Relaxed structures from a DFT study of H2S adsorbed on bare anatase TiO2(001)

They can include metastable forms and reference structures, such as a clean host or a free molecule. Learned potentials proposed many of the starting structures, and made any amorphous part.

A slab (H2O72STi36), relaxed in r2SCAN+rVV10 with the first 54 atoms held:
111
Lattice="11.3252 0 0 0 11.3252 0 0 0 25" pbc="T T F"
O 3.769 2.027 5
O 7.544 2.027 5
O 11.319 2.027 5
O 3.769 5.802 5
O 7.544 5.802 5
O 11.319 5.802 5
O 3.769 9.577 5
O 7.544 9.577 5
O 11.319 9.577 5
Ti 3.769 3.681 5.552
Ti 7.544 3.681 5.552
Ti 11.319 3.681 5.552
Ti 3.769 7.456 5.552
Ti 7.544 7.456 5.552
Ti 11.319 7.456 5.552
Ti 3.769 11.231 5.552
Ti 7.544 11.231 5.552
Ti 11.319 11.231 5.552
O 1.882 0.134 5.915
O 5.657 0.134 5.915
O 9.432 0.134 5.915
O 1.882 3.909 5.915
O 5.657 3.909 5.915
O 9.432 3.909 5.915
O 1.882 7.684 5.915
O 5.657 7.684 5.915
O 9.432 7.684 5.915
O 3.769 3.637 7.476
O 7.544 3.637 7.476
O 11.319 3.637 7.476
O 3.769 7.412 7.476
O 7.544 7.412 7.476
O 11.319 7.412 7.476
O 3.769 11.187 7.476
O 7.544 11.187 7.476
O 11.319 11.187 7.476
Ti 1.881 3.761 7.87
Ti 5.657 3.761 7.87
Ti 9.432 3.761 7.87
Ti 1.881 7.536 7.87
Ti 5.657 7.536 7.87
Ti 9.432 7.536 7.87
Ti 1.881 11.311 7.87
Ti 5.657 11.311 7.87
Ti 9.432 11.311 7.87
O 1.881 1.839 8.29
O 5.657 1.839 8.29
O 9.432 1.839 8.29
O 1.881 5.614 8.29
O 5.657 5.614 8.29
O 9.432 5.614 8.29
O 1.881 9.389 8.29
O 5.657 9.389 8.29
O 9.432 9.389 8.29
O 5.644 3.733 9.847
O 9.442 3.732 9.849
O 1.878 3.725 9.861
O 1.886 7.514 9.859
O 5.618 7.501 9.851
O 9.471 7.5 9.851
O 1.885 11.267 9.855
O 5.715 11.268 9.87
O 9.371 11.268 9.869
Ti 1.88 1.871 10.282
Ti 5.701 1.873 10.298
Ti 9.379 1.871 10.299
Ti 5.636 5.635 10.259
Ti 9.448 5.634 10.258
Ti 1.881 5.651 10.27
Ti 1.888 9.427 10.288
Ti 5.681 9.423 10.263
Ti 9.416 9.421 10.264
O 7.543 5.536 10.643
O 3.764 1.714 10.669
O 11.318 1.706 10.672
O 7.541 1.815 10.687
O 0.004 5.521 10.665
O 3.755 5.521 10.665
O 7.545 9.166 10.658
O 3.8 9.337 10.699
O 11.302 9.336 10.688
O 1.877 2.025 12.243
O 9.453 2.139 12.211
O 5.626 2.15 12.206
O 5.648 5.794 12.204
O 9.438 5.799 12.206
O 1.878 5.863 12.23
O 1.885 9.579 12.24
O 5.747 9.58 12.285
O 9.358 9.572 12.26
Ti 3.779 1.806 12.575
Ti 11.302 1.803 12.573
Ti 0.001 5.593 12.591
Ti 3.759 5.6 12.595
Ti 7.542 5.652 12.555
Ti 7.546 9.082 12.605
Ti 3.789 9.396 12.608
Ti 11.311 9.396 12.598
Ti 7.536 2.276 12.75
O 3.807 0.138 13.128
O 0.019 3.951 13.14
O 3.735 3.961 13.148
O 11.262 0.135 13.151
O 7.537 7.463 13.226
O 3.801 7.745 13.167
O 11.286 7.753 13.176
O 7.544 4.096 13.372
O 7.525 1.13 13.93
H 8.781 10.844 14.815
S 7.757 10.004 15.038
H 8.53 8.956 15.4

A slab (H2O72STi36), relaxed in r2SCAN+rVV10 with the first 54 atoms held:
111
Lattice="11.3252 0 0 0 11.3252 0 0 0 25" pbc="T T F"
O 3.769 2.027 5
O 7.544 2.027 5
O 11.319 2.027 5
O 3.769 5.802 5
O 7.544 5.802 5
O 11.319 5.802 5
O 3.769 9.577 5
O 7.544 9.577 5
O 11.319 9.577 5
Ti 3.769 3.681 5.552
Ti 7.544 3.681 5.552
Ti 11.319 3.681 5.552
Ti 3.769 7.456 5.552
Ti 7.544 7.456 5.552
Ti 11.319 7.456 5.552
Ti 3.769 11.231 5.552
Ti 7.544 11.231 5.552
Ti 11.319 11.231 5.552
O 1.882 0.134 5.915
O 5.657 0.134 5.915
O 9.432 0.134 5.915
O 1.882 3.909 5.915
O 5.657 3.909 5.915
O 9.432 3.909 5.915
O 1.882 7.684 5.915
O 5.657 7.684 5.915
O 9.432 7.684 5.915
O 3.769 3.637 7.476
O 7.544 3.637 7.476
O 11.319 3.637 7.476
O 3.769 7.412 7.476
O 7.544 7.412 7.476
O 11.319 7.412 7.476
O 3.769 11.187 7.476
O 7.544 11.187 7.476
O 11.319 11.187 7.476
Ti 1.881 3.761 7.87
Ti 5.657 3.761 7.87
Ti 9.432 3.761 7.87
Ti 1.881 7.536 7.87
Ti 5.657 7.536 7.87
Ti 9.432 7.536 7.87
Ti 1.881 11.311 7.87
Ti 5.657 11.311 7.87
Ti 9.432 11.311 7.87
O 1.881 1.839 8.29
O 5.657 1.839 8.29
O 9.432 1.839 8.29
O 1.881 5.614 8.29
O 5.657 5.614 8.29
O 9.432 5.614 8.29
O 1.881 9.389 8.29
O 5.657 9.389 8.29
O 9.432 9.389 8.29
O 1.895 7.508 9.847
O 9.421 7.507 9.849
O 1.824 3.718 9.87
O 5.654 3.717 9.855
O 9.492 3.717 9.869
O 5.661 7.5 9.861
O 1.92 11.276 9.851
O 5.652 11.289 9.858
O 9.393 11.275 9.851
Ti 1.857 1.873 10.264
Ti 5.65 1.877 10.288
Ti 9.447 1.87 10.265
Ti 1.838 5.649 10.298
Ti 5.659 5.646 10.282
Ti 9.485 5.645 10.299
Ti 1.902 9.41 10.259
Ti 5.657 9.426 10.27
Ti 9.416 9.409 10.258
O 11.32 9.31 10.643
O 11.319 1.616 10.659
O 3.737 1.787 10.699
O 7.561 1.785 10.687
O 3.775 5.489 10.669
O 7.546 5.481 10.672
O 11.323 5.591 10.687
O 3.783 9.296 10.665
O 7.534 9.297 10.665
O 5.653 2.029 12.24
O 5.662 5.8 12.244
O 1.913 5.926 12.205
O 9.411 5.912 12.212
O 1.891 9.568 12.204
O 5.66 9.638 12.23
O 9.426 9.573 12.206
O 1.791 2.03 12.286
O 9.505 2.021 12.259
Ti 11.318 1.532 12.606
Ti 3.749 1.846 12.608
Ti 7.552 1.845 12.598
Ti 3.76 5.58 12.576
Ti 7.562 5.578 12.573
Ti 3.78 9.374 12.595
Ti 7.538 9.368 12.591
Ti 11.322 9.426 12.555
Ti 0.003 6.05 12.75
O 3.731 3.913 13.128
O 3.804 7.736 13.149
O 7.519 7.726 13.14
O 3.738 0.195 13.167
O 7.578 0.202 13.176
O 7.602 3.908 13.15
O 0.002 11.238 13.226
O 11.32 7.871 13.372
O 0.016 4.904 13.93
H 10.068 3.295 14.8
S 11.092 2.459 15.036
H 10.319 1.41 15.395

A slab (H2O72STi36), relaxed in r2SCAN+rVV10 with the first 54 atoms held:
111
Lattice="11.3252 0 0 0 11.3252 0 0 0 25" pbc="T T F"
O 3.769 2.027 5
O 7.544 2.027 5
O 11.319 2.027 5
O 3.769 5.802 5
O 7.544 5.802 5
O 11.319 5.802 5
O 3.769 9.577 5
O 7.544 9.577 5
O 11.319 9.577 5
Ti 3.769 3.681 5.552
Ti 7.544 3.681 5.552
Ti 11.319 3.681 5.552
Ti 3.769 7.456 5.552
Ti 7.544 7.456 5.552
Ti 11.319 7.456 5.552
Ti 3.769 11.231 5.552
Ti 7.544 11.231 5.552
Ti 11.319 11.231 5.552
O 1.882 0.134 5.915
O 5.657 0.134 5.915
O 9.432 0.134 5.915
O 1.882 3.909 5.915
O 5.657 3.909 5.915
O 9.432 3.909 5.915
O 1.882 7.684 5.915
O 5.657 7.684 5.915
O 9.432 7.684 5.915
O 3.769 3.637 7.476
O 7.544 3.637 7.476
O 11.319 3.637 7.476
O 3.769 7.412 7.476
O 7.544 7.412 7.476
O 11.319 7.412 7.476
O 3.769 11.187 7.476
O 7.544 11.187 7.476
O 11.319 11.187 7.476
Ti 1.881 3.761 7.87
Ti 5.657 3.761 7.87
Ti 9.432 3.761 7.87
Ti 1.881 7.536 7.87
Ti 5.657 7.536 7.87
Ti 9.432 7.536 7.87
Ti 1.881 11.311 7.87
Ti 5.657 11.311 7.87
Ti 9.432 11.311 7.87
O 1.881 1.839 8.29
O 5.657 1.839 8.29
O 9.432 1.839 8.29
O 1.881 5.614 8.29
O 5.657 5.614 8.29
O 9.432 5.614 8.29
O 1.881 9.389 8.29
O 5.657 9.389 8.29
O 9.432 9.389 8.29
O 1.868 7.508 9.847
O 5.667 7.507 9.849
O 1.94 3.717 9.87
O 5.596 3.717 9.869
O 9.434 3.717 9.855
O 9.428 7.5 9.861
O 1.843 11.276 9.851
O 5.696 11.275 9.851
O 9.437 11.289 9.858
Ti 1.906 1.873 10.264
Ti 5.641 1.87 10.264
Ti 9.438 1.877 10.288
Ti 1.925 5.648 10.298
Ti 5.604 5.645 10.299
Ti 9.43 5.646 10.282
Ti 1.861 9.41 10.259
Ti 5.673 9.409 10.258
Ti 9.431 9.426 10.271
O 3.768 9.31 10.643
O 3.77 1.616 10.659
O 0.025 1.787 10.699
O 7.527 1.785 10.687
O 7.542 5.482 10.672
O 11.313 5.489 10.669
O 3.765 5.59 10.687
O 7.554 9.297 10.665
O 11.305 9.296 10.665
O 9.435 2.029 12.24
O 9.427 5.8 12.243
O 1.85 5.926 12.205
O 5.677 5.912 12.211
O 1.873 9.569 12.204
O 5.662 9.573 12.206
O 9.428 9.638 12.229
O 1.971 2.03 12.286
O 5.584 2.021 12.26
Ti 3.771 1.533 12.606
Ti 0.014 1.846 12.608
Ti 7.536 1.845 12.598
Ti 0.004 5.58 12.576
Ti 7.526 5.578 12.573
Ti 3.766 9.427 12.555
Ti 7.55 9.368 12.591
Ti 11.309 9.375 12.595
Ti 3.76 6.05 12.749
O 0.032 3.913 13.129
O 7.569 7.727 13.14
O 11.285 7.737 13.149
O 0.025 0.195 13.167
O 7.511 0.201 13.175
O 7.486 3.909 13.15
O 3.762 11.239 13.225
O 3.769 7.871 13.372
O 3.747 4.903 13.928
H 5.021 3.287 14.816
S 3.985 2.462 15.038
H 4.743 1.407 15.408

A slab (H2O72STi36), relaxed in r2SCAN+rVV10 with the first 54 atoms held:
111
Lattice="11.3252 0 0 0 11.3252 0 0 0 25" pbc="T T F"
O 3.769 2.027 5
O 7.544 2.027 5
O 11.319 2.027 5
O 3.769 5.802 5
O 7.544 5.802 5
O 11.319 5.802 5
O 3.769 9.577 5
O 7.544 9.577 5
O 11.319 9.577 5
Ti 3.769 3.681 5.552
Ti 7.544 3.681 5.552
Ti 11.319 3.681 5.552
Ti 3.769 7.456 5.552
Ti 7.544 7.456 5.552
Ti 11.319 7.456 5.552
Ti 3.769 11.231 5.552
Ti 7.544 11.231 5.552
Ti 11.319 11.231 5.552
O 1.882 0.134 5.915
O 5.657 0.134 5.915
O 9.432 0.134 5.915
O 1.882 3.909 5.915
O 5.657 3.909 5.915
O 9.432 3.909 5.915
O 1.882 7.684 5.915
O 5.657 7.684 5.915
O 9.432 7.684 5.915
O 3.769 3.637 7.476
O 7.544 3.637 7.476
O 11.319 3.637 7.476
O 3.769 7.412 7.476
O 7.544 7.412 7.476
O 11.319 7.412 7.476
O 3.769 11.187 7.476
O 7.544 11.187 7.476
O 11.319 11.187 7.476
Ti 1.881 3.761 7.87
Ti 5.657 3.761 7.87
Ti 9.432 3.761 7.87
Ti 1.881 7.536 7.87
Ti 5.657 7.536 7.87
Ti 9.432 7.536 7.87
Ti 1.881 11.311 7.87
Ti 5.657 11.311 7.87
Ti 9.432 11.311 7.87
O 1.881 1.839 8.29
O 5.657 1.839 8.29
O 9.432 1.839 8.29
O 1.881 5.614 8.29
O 5.657 5.614 8.29
O 9.432 5.614 8.29
O 1.881 9.389 8.29
O 5.657 9.389 8.29
O 9.432 9.389 8.29
O 1.904 7.505 9.85
O 1.815 3.727 9.872
O 5.657 3.723 9.861
O 9.5 3.727 9.871
O 5.662 7.496 9.86
O 9.418 7.504 9.853
O 1.919 11.279 9.853
O 5.653 11.287 9.861
O 9.393 11.278 9.851
Ti 1.922 9.41 10.244
Ti 9.401 9.41 10.244
Ti 1.832 1.867 10.28
Ti 5.653 1.878 10.297
Ti 9.467 1.865 10.277
Ti 1.845 5.639 10.289
Ti 5.662 5.647 10.29
Ti 9.48 5.636 10.292
Ti 5.661 9.428 10.266
O 11.322 9.352 10.599
O 11.316 1.671 10.66
O 3.738 1.787 10.699
O 7.558 1.784 10.691
O 3.766 5.509 10.68
O 7.559 5.51 10.684
O -0.001 5.671 10.701
O 3.79 9.297 10.654
O 7.533 9.298 10.656
O 5.651 1.986 12.249
O 1.875 5.826 12.236
O 5.662 5.767 12.249
O 9.457 5.802 12.25
O 1.896 9.51 12.184
O 9.43 9.537 12.188
O 5.66 9.578 12.229
O 1.795 1.972 12.289
O 9.493 1.96 12.257
Ti 11.324 9.446 12.484
Ti 3.744 1.791 12.6
Ti 7.557 1.785 12.601
Ti 7.565 5.545 12.59
Ti 3.761 5.55 12.588
Ti 3.782 9.336 12.589
Ti 7.54 9.34 12.589
Ti 11.308 1.496 12.701
Ti 0.005 6.103 12.736
O 3.737 0.128 13.139
O 7.563 0.121 13.133
O 3.735 3.882 13.122
O 7.579 3.877 13.12
O 3.786 7.687 13.135
O 7.545 7.689 13.13
O 0.041 11.153 13.208
O 11.321 7.827 13.27
O 0.044 5.235 14.252
H 0.007 4.285 14.547
S 10.977 2.369 14.896
H 0.811 1.88 15.371
